Relaxed surfaces of ZrInAgS2Se2 (Imma)

Miller indices refer to the conventional cell with roughly a = 7.8 Å, b = 7.8 Å, c = 11.1 Å. A slab's termination, or an adsorbate's site, needn't be the most stable one. Unless it was free, the lattice is the bulk crystal's, which may come from another functional.

A (211) slab (8 Ag, 8 In, 16 S, 16 Se and 8 Zr atoms), relaxed in r2SCAN with the first 19 atoms held:
56
Lattice="7.8667 0 0 -3.6233 13.0193 0 0 0 28.2152" pbc="T T F"
Ag 5.865 5.163 11.968
Se 2.178 3.025 12.439
S 6.007 2.74 12.504
Se 4.239 9.555 12.544
S 0.581 9.531 12.635
Zr 2.347 11.319 13.316
S 7.735 0.087 13.997
Se 4.077 0.064 14.088
S 2.31 6.879 14.128
Se -1.728 6.593 14.193
Ag 2.452 4.456 14.664
In 6.077 1.865 14.973
In 0.332 8.375 14.973
Zr 4.265 8.375 14.973
Ag -1.788 12.294 15.281
S -1.646 9.871 15.818
Se 2.392 10.157 15.752
S 4.418 3.643 15.949
Se 0.21 3.667 15.858
S 5.966 5.866 7.324
Se 1.819 5.104 7.489
In 2.121 0.482 8.21
S 2.205 8.467 8.224
Zr 0.137 6.861 8.423
In 4.463 7.401 8.623
Ag 6.348 3.981 8.841
Se -1.41 9.081 8.763
Se 4.122 2.478 9.241
S 0.287 2.37 9.395
Ag 2.02 10.285 9.72
Zr 2.103 4.066 9.819
S 3.856 6.035 10.677
Se 0.312 6.007 10.847
Se 2.311 12.491 10.857
S -1.498 12.706 10.909
Ag -1.349 10.16 11.134
Zr 3.944 1.218 11.623
In 0.183 1.29 11.718
In 2.262 7.724 11.762
Zr 6.103 5.466 16.712
Se 4.149 7.097 17.322
Se 2.152 0.776 17.442
S 0.069 7.255 17.386
S 6.216 0.995 17.54
Ag 1.962 5.691 17.954
Ag 2.84 11.547 18.107
In 4.236 2.501 18.173
In -1.162 9.33 18.229
Zr 0.354 2.708 18.376
Se 6.246 4.306 19.135
S 4.64 10.239 19.347
S 2.38 3.742 19.374
Se 0.468 10.939 19.455
Zr -1.802 12.246 19.532
Se -0.021 0.974 20.545
S 1.968 0.602 21.524

A (101) slab (8 Ag, 8 In, 16 S, 16 Se and 8 Zr atoms), relaxed in r2SCAN:
56
Lattice="7.8667 0 0 -0.1921 13.5128 0 0 0 27.7713" pbc="T T F"
In 0.101 11.162 8.166
Se 7.683 6.809 9.044
Se 5.916 3.265 9.138
S 2.15 3.403 9.079
S 3.838 6.436 9.1
Se 3.705 13.448 9.106
S -0.026 13.346 9.244
Se 2.042 9.969 9.284
S 5.989 10.193 9.25
Ag 0.235 2.265 10.192
Ag 4.322 8.566 10.214
Zr 3.831 2.315 10.444
Zr 5.721 5.546 10.425
In 1.912 5.536 10.508
In 5.737 12.453 10.683
Zr 7.74 8.783 10.778
Zr 1.975 12.397 10.844
S -0.014 4.684 12.045
S 5.68 1.034 12.145
S 1.75 7.727 12.144
Se 4.02 4.382 12.168
Se -0.082 11.171 12.155
S 3.82 11.4 12.242
Se 2.067 1.085 12.277
Se 5.927 7.662 12.306
Ag 7.574 2.393 13.057
Ag 3.692 9.029 13.052
In 4.089 0.022 13.896
In 0.198 6.479 13.876
Ag 4.58 4.108 14.715
Ag 0.403 10.985 14.72
Se 2.22 5.416 15.494
S 0.275 8.613 15.529
Se 6.035 12.352 15.466
Se 0.267 2.119 15.603
S 6.474 5.467 15.626
Se 4.177 8.842 15.616
S 2.345 12.286 15.628
S 4.301 1.817 15.726
Zr 2.12 7.617 16.928
Zr 4.222 11.23 16.993
In 6.224 7.561 17.088
In 2.375 0.965 17.264
Zr 6.433 0.955 17.347
Zr 0.456 4.186 17.327
Ag 4.052 4.236 17.58
Ag 7.639 11.448 17.557
S 4.121 6.668 18.527
S 5.973 9.821 18.521
Se 2.053 10.045 18.487
Se 6.238 3.236 18.633
S 0.449 0.065 18.672
S 2.137 3.098 18.692
Se 0.39 6.566 18.666
Se 4.279 13.205 18.727
In 3.994 8.852 19.605

A (211) slab (8 Ag, 8 In, 16 S, 16 Se and 8 Zr atoms), relaxed in r2SCAN with the first 22 atoms held:
56
Lattice="7.8667 0 0 -3.6233 13.0193 0 0 0 28.3461" pbc="T T F"
S 0.061 11.863 12.267
S 6.125 5.635 12.397
Se 4.269 11.84 12.357
Se 2.087 5.35 12.463
Ag 6.267 3.212 12.934
In 2.026 0.622 13.242
Zr 0.214 7.131 13.242
In 4.147 7.131 13.242
Ag 2.027 11.05 13.551
Se -1.659 8.913 14.022
Se 4.025 2.423 14.128
S 2.17 8.628 14.088
S 0.367 2.4 14.218
Zr 2.133 4.188 14.899
S 3.898 5.975 15.58
Se 0.24 5.952 15.671
S -1.528 12.767 15.711
Se 2.301 12.481 15.777
Ag -1.385 10.344 16.248
In 0.118 1.244 16.556
Zr 4.051 1.244 16.556
In 2.24 7.753 16.556
Se -0.11 1.427 7.509
Se 4.524 4.889 8.56
Zr 6.602 3.29 8.784
S 2.103 11.698 8.941
Se -1.788 11.2 9.059
S 0.355 4.964 9.169
Zr 4.179 12.942 9.653
In -1.661 6.382 10.002
In 0.245 12.938 10.043
Ag 2.591 3.951 10.141
Ag 2.489 9.679 10.261
S 2.01 1.514 10.689
Se 6.038 1.746 10.772
Se 0.182 8.33 10.763
S 4.408 8.242 10.863
Zr -1.794 10.106 11.521
Ag 5.827 5.472 17.142
S 5.971 2.833 17.23
Se 4.206 9.708 17.307
Se 2.208 3.044 17.374
S 0.637 9.585 17.411
Zr 2.281 11.412 18.321
S 7.597 0.267 18.981
S 2.512 6.88 19.041
Se 0.23 12.969 18.965
Se -1.611 6.597 19.455
In 5.68 1.945 19.58
Zr 4.438 8.586 19.597
Ag 3.705 4.825 19.663
In 0.273 8.444 19.662
Ag -2.166 11.727 19.726
Se 2.352 10.026 20.627
S -1.655 9.716 20.92
S 4.848 3.368 21.206

A (001) slab (4 Ag, 4 In, 8 S, 8 Se and 4 Zr atoms), relaxed in r2SCAN with the first 13 atoms held:
28
Lattice="7.77 0 0 0 7.7479 0 0 0 24.5202" pbc="T T F"
S 0.192 0 10.11
S 3.693 0 10.11
In 1.943 1.937 10.332
In 1.943 5.811 10.332
S 0.192 3.874 10.555
S 3.693 3.874 10.555
Ag 5.828 0 11.382
Se 5.828 1.999 13.138
Se 5.828 5.749 13.138
Se 1.943 1.999 13.165
Zr 0 3.874 13.151
Zr 3.885 3.874 13.151
Se 1.943 5.749 13.165
Se 5.828 1.779 7.269
Se 5.828 5.968 7.269
Se 1.943 1.851 7.424
Se 1.943 5.897 7.424
Zr 3.896 0 7.679
Zr 7.759 0 7.679
Ag 5.828 3.874 8.996
Ag 1.943 0 15.081
In 5.828 1.682 15.805
S 4.261 3.874 15.769
S 7.394 3.874 15.769
In 5.828 6.066 15.805
Ag 1.943 3.874 15.942
S 4.067 0 16.394
S 7.588 0 16.394

A (110) slab (8 Ag, 8 In, 16 S, 16 Se and 8 Zr atoms), relaxed in r2SCAN with the first 26 atoms held:
56
Lattice="7.8667 0 0 0.4279 15.7276 0 0 0 25.9728" pbc="T T F"
S 1.956 1.713 11.479
S 2.17 9.577 11.479
Zr 0 0 11.615
In 3.933 0 11.615
Se 2.087 5.92 11.571
Zr 0.214 7.864 11.615
In 4.147 7.864 11.615
Se 2.301 13.783 11.571
Se 5.994 1.944 11.658
Se 6.208 9.808 11.658
S 6.125 6.151 11.751
S 6.339 14.015 11.751
Ag 1.813 3.684 12.986
Ag 2.027 11.548 12.986
S 4.182 0.063 14.222
S 4.396 7.927 14.222
Se 7.841 0.046 14.314
Se 8.055 7.91 14.314
Zr 5.948 1.972 14.358
Se 4.055 3.897 14.402
In 6.055 5.903 14.358
Zr 6.162 9.835 14.358
Se 4.269 11.761 14.402
In 6.269 13.767 14.358
S 7.714 3.88 14.494
S 7.928 11.744 14.494
S 0.688 3.848 8.491
Se 4.195 4.285 8.455
S 0.866 11.788 8.532
Se 4.446 12.218 8.559
Ag 5.87 6.386 8.703
S 3.693 0.039 8.908
Se 0.212 7.688 8.891
S 3.797 7.92 8.92
Zr 2.091 5.855 9.037
Zr 2.274 13.809 9.033
Se 8.258 15.564 8.98
In 2.514 2.234 9.07
In 2.811 10.332 9.123
Ag 6.507 3.982 10.039
Ag 6.691 12.094 10.036
Ag 2.212 0.495 15.875
Ag 2.246 8.352 15.962
Zr 4.066 3.812 16.937
In 0.53 4.451 16.866
Zr 4.229 11.842 16.938
In 0.726 12.36 16.879
Se 5.759 1.915 17.002
S 6.108 5.589 17.07
Se 6.012 9.857 17.06
S 6.317 13.467 17.054
Ag 4.634 7.717 17.287
S 1.99 2.519 17.449
Se 2.705 13.967 17.378
Se 2.544 6.036 17.549
S 2.208 10.408 17.469

A (001) slab (8 Ag, 8 In, 16 S, 16 Se and 8 Zr atoms), relaxed in r2SCAN:
56
Lattice="7.77 0 0 0 15.4958 0 0 0 26.3026" pbc="T T F"
Se 5.828 5.999 7.359
Se 5.828 9.497 7.359
Se 1.943 5.926 7.536
Se 1.943 9.57 7.536
Zr 3.918 7.748 8.007
Zr 7.737 7.748 8.007
Ag 5.828 4.514 9.458
Ag 5.828 10.982 9.458
S 0.23 0 9.908
S 3.655 0 9.908
In 1.943 5.63 10.259
In 1.943 9.866 10.259
S 0.219 7.748 10.406
S 3.666 7.748 10.406
S 0.183 3.77 10.541
S 3.702 3.77 10.541
S 0.183 11.725 10.541
S 3.702 11.725 10.541
In 1.943 1.69 10.598
In 1.943 13.806 10.598
Ag 5.828 0 11.01
Ag 5.828 7.748 11.633
Se 5.828 1.931 12.986
Se 5.828 13.565 12.986
Se 1.943 5.663 13.095
Se 1.943 9.833 13.095
Zr 0 3.792 13.151
Zr 3.885 3.792 13.151
Se 5.828 5.663 13.208
Se 5.828 9.833 13.208
Zr 0 11.704 13.151
Zr 3.885 11.704 13.151
Se 1.943 1.931 13.316
Se 1.943 13.565 13.316
Ag 1.943 7.748 14.67
Ag 1.943 0 15.293
In 5.828 1.69 15.704
In 5.828 13.806 15.704
S 4.068 3.77 15.762
S 7.587 3.77 15.762
S 4.068 11.725 15.762
S 7.587 11.725 15.762
S 4.104 7.748 15.896
S 7.551 7.748 15.896
In 5.828 5.63 16.044
In 5.828 9.866 16.044
S 4.115 0 16.395
S 7.54 0 16.395
Ag 1.943 4.514 16.845
Ag 1.943 10.982 16.845
Zr 0.033 7.748 18.295
Zr 3.852 7.748 18.295
Se 5.828 5.926 18.767
Se 5.828 9.57 18.767
Se 1.943 5.999 18.944
Se 1.943 9.497 18.944
